Relaxed structures: Pnma PdSi(011) on P21/c MoO2(10-1)

2 cells of PdSi(011) on 3 of MoO2(10-1), with [100] along [101]; the film is strained by +3.8% and −0.5% in the plane and −1.4% along its normal. The learned potential PET-MAD placed the film on the substrate, for up to three pairs of terminations. DFT then relaxed up to 6 Å on each side of the interface, with the rest of the substrate held and the rest of the film rigid, and the same atoms of each slab alone.

The interface (30 Mo, 60 O, 32 Pd and 32 Si atoms), relaxed in r2SCAN+rVV10:
154
Lattice="0 5.5687 0 -14.5955 0 0 0 0 38.4" pbc="T T F"
O -12.093 3.88 7.379
O -7.228 3.88 7.379
O -2.363 3.88 7.379
O -11.591 1.195 7.678
O -6.726 1.195 7.678
O -1.861 1.195 7.678
Mo -12.15 5.237 8.698
Mo -7.285 5.237 8.698
Mo -2.42 5.237 8.698
Mo -12.094 2.646 8.844
Mo -7.229 2.646 8.844
Mo -2.364 2.646 8.844
O -13.25 1.166 9.571
O -8.385 1.166 9.571
O -3.52 1.166 9.571
O -13.294 3.983 9.734
O -8.429 3.983 9.734
O -3.564 3.983 9.734
O -10.809 5.324 9.995
O -5.944 5.324 9.995
O -1.079 5.324 9.995
O -10.729 2.633 10.12
O -5.864 2.633 10.12
O -0.999 2.633 10.12
Mo -14.585 1.041 11.105
Mo -9.72 1.041 11.105
Mo -4.855 1.041 11.105
Mo -9.771 4.136 11.226
Mo -4.906 4.136 11.226
Mo -0.041 4.136 11.226
O -13.626 2.561 12.085
O -8.761 2.561 12.085
O -3.896 2.561 12.085
O -13.513 5.424 12.244
O -8.648 5.424 12.244
O -3.783 5.424 12.244
O -11.107 1.197 12.423
O -6.242 1.197 12.423
O -1.377 1.197 12.423
O -11.195 4.048 12.582
O -6.33 4.048 12.582
O -1.464 4.048 12.582
Mo -12.201 2.472 13.484
Mo -7.336 2.472 13.484
Mo -2.471 2.472 13.484
Mo -12.125 0.005 13.648
Mo -7.26 0.005 13.648
Mo -2.395 0.005 13.648
O -13.148 3.993 14.503
O -8.28 3.994 14.547
O -3.393 3.993 14.494
O -13.269 1.29 14.657
O -8.391 1.286 14.692
O -3.506 1.296 14.667
O -5.924 2.625 14.848
O -10.84 2.607 14.915
O -1.09 2.643 14.892
O -5.803 5.517 14.988
O -10.728 5.481 15.063
O -0.994 5.502 15.056
Mo -14.53 3.927 15.899
Mo -9.731 3.892 15.947
Mo -4.794 3.925 15.854
Mo -4.862 1.464 16.032
Mo -9.792 1.429 16.094
Mo -0.025 1.454 16.072
O -3.805 5.428 16.845
O -13.575 5.45 16.874
O -8.711 5.408 16.938
O -13.42 2.733 17.031
O -8.609 2.701 17.121
O -3.739 2.761 17.084
O -6.188 4.124 17.187
O -11.018 4.048 17.411
O -1.266 4.094 17.39
O -6.203 1.367 17.509
O -11.129 1.318 17.6
O -1.381 1.439 17.569
Mo -7.348 5.358 18.207
Mo -2.489 5.396 18.204
Mo -7.237 2.976 18.368
Mo -12.272 5.266 18.396
Mo -12.243 2.872 18.498
Mo -2.475 3.002 18.505
O -13.582 1.267 19.212
O -3.436 1.272 19.305
O -13.413 4.106 19.408
O -3.833 4.425 19.378
O -7.763 1.318 19.513
O -8.226 4.21 19.511
Si -3.784 0.141 20.566
Si -14.431 1.051 20.622
Si -11.056 0.263 20.714
Si -7.398 1.115 21.122
Pd -1.487 4.949 21.374
Pd -8.845 4.822 21.627
Pd -12.366 2.119 21.702
Pd -5.144 2.062 21.667
Pd -2.049 2.097 21.666
Pd -5.817 4.934 21.832
Pd -9.556 1.985 21.916
Pd -13.153 4.966 21.919
Si -0.007 3.092 22.328
Si -3.58 3.842 22.386
Si -10.972 3.913 22.414
Si -7.318 3.107 22.479
Si -2.129 0.298 23.512
Si -9.431 0.284 23.677
Si -13.088 1.041 23.689
Si -5.739 1.05 23.722
Pd -10.951 2.091 24.443
Pd -3.572 2.082 24.354
Pd -7.241 4.806 24.43
Pd -0.023 4.829 24.389
Pd -0.612 2.051 24.59
Pd -4.231 4.864 24.644
Pd -7.878 2.022 24.695
Pd -11.528 4.864 24.708
Si -13.074 3.08 25.43
Si -5.705 3.063 25.43
Si -9.38 3.82 25.446
Si -2.096 3.836 25.417
Si -7.766 0.242 26.576
Si -0.468 0.242 26.576
Si -11.412 1.088 26.577
Si -4.114 1.088 26.577
Pd -9.232 2.068 27.319
Pd -1.934 2.068 27.319
Pd -12.883 4.832 27.312
Pd -5.586 4.832 27.312
Pd -13.564 2.026 27.597
Pd -6.266 2.026 27.597
Pd -9.915 4.876 27.603
Pd -2.617 4.876 27.603
Si -11.369 3.041 28.323
Si -4.071 3.041 28.323
Si -7.719 3.858 28.322
Si -0.421 3.858 28.322
Si -13.522 0.274 29.555
Si -6.225 0.274 29.555
Si -9.876 1.056 29.561
Si -2.578 1.056 29.561
Pd -7.708 2.121 30.105
Pd -0.411 2.121 30.105
Pd -11.359 4.775 30.108
Pd -4.061 4.775 30.108
Pd -12.084 2.064 30.383
Pd -4.786 2.064 30.383
Pd -8.432 4.835 30.383
Pd -1.134 4.835 30.383
Si -9.883 3.015 31.078
Si -2.586 3.015 31.078
Si -13.534 3.885 31.084
Si -6.237 3.885 31.084

The strained slab of Pnma PdSi(011) alone (32 Pd and 32 Si atoms), relaxed in r2SCAN+rVV10:
64
Lattice="0 5.5687 0 -14.5955 0 0 0 0 24" pbc="T T F"
Si -10.812 0.214 6.845
Si -3.515 0.214 6.846
Si -14.461 1.058 6.846
Si -7.163 1.058 6.846
Pd -12.268 2.018 7.634
Pd -4.971 2.018 7.635
Pd -8.62 4.823 7.635
Pd -1.322 4.823 7.635
Pd -9.376 1.974 7.865
Pd -2.079 1.974 7.865
Pd -13.025 4.867 7.866
Pd -5.728 4.867 7.866
Si -14.487 3.003 8.382
Si -7.189 3.003 8.382
Si -10.838 3.837 8.381
Si -3.54 3.837 8.381
Si -9.414 0.249 9.652
Si -2.116 0.249 9.652
Si -13.063 1.023 9.652
Si -5.766 1.023 9.652
Pd -10.89 2.053 10.382
Pd -3.592 2.053 10.382
Pd -14.54 4.787 10.383
Pd -7.242 4.787 10.382
Pd -7.873 2.011 10.662
Pd -0.576 2.011 10.662
Pd -11.521 4.83 10.66
Pd -4.224 4.83 10.66
Si -13.015 3.032 11.411
Si -5.717 3.032 11.411
Si -9.367 3.808 11.415
Si -2.069 3.808 11.415
Si -7.73 0.213 12.562
Si -0.432 0.213 12.562
Si -11.375 1.058 12.562
Si -4.078 1.058 12.562
Pd -9.195 2.039 13.305
Pd -1.897 2.039 13.305
Pd -12.847 4.803 13.298
Pd -5.549 4.803 13.298
Pd -13.527 1.997 13.583
Pd -6.23 1.997 13.583
Pd -9.878 4.847 13.588
Pd -2.581 4.847 13.588
Si -11.332 3.011 14.309
Si -4.035 3.011 14.309
Si -7.683 3.829 14.308
Si -0.385 3.829 14.308
Si -13.486 0.244 15.541
Si -6.188 0.244 15.541
Si -9.839 1.027 15.547
Si -2.542 1.027 15.547
Pd -7.672 2.091 16.091
Pd -0.374 2.091 16.091
Pd -11.322 4.745 16.093
Pd -4.025 4.745 16.093
Pd -12.047 2.034 16.369
Pd -4.75 2.034 16.369
Pd -8.395 4.806 16.369
Pd -1.098 4.806 16.369
Si -9.847 2.985 17.064
Si -2.549 2.985 17.064
Si -13.498 3.855 17.069
Si -6.2 3.855 17.069
